Relaxed crystal structures

Zr8C3N2 (R-3m), relaxed in r2SCAN:
{"group": "R-3m", "cell": {"a": 6.595, "c": 16.091}, "sites": [["Zr", "6c", 0, 0, 0.2456], ["Zr", "18h", 0.1627, 0.8373, 0.0871], ["N", "3a", 0, 0, 0], ["N", "3b", 0, 0, 0.5], ["C", "9d", 0.5, 0, 0.5]]}
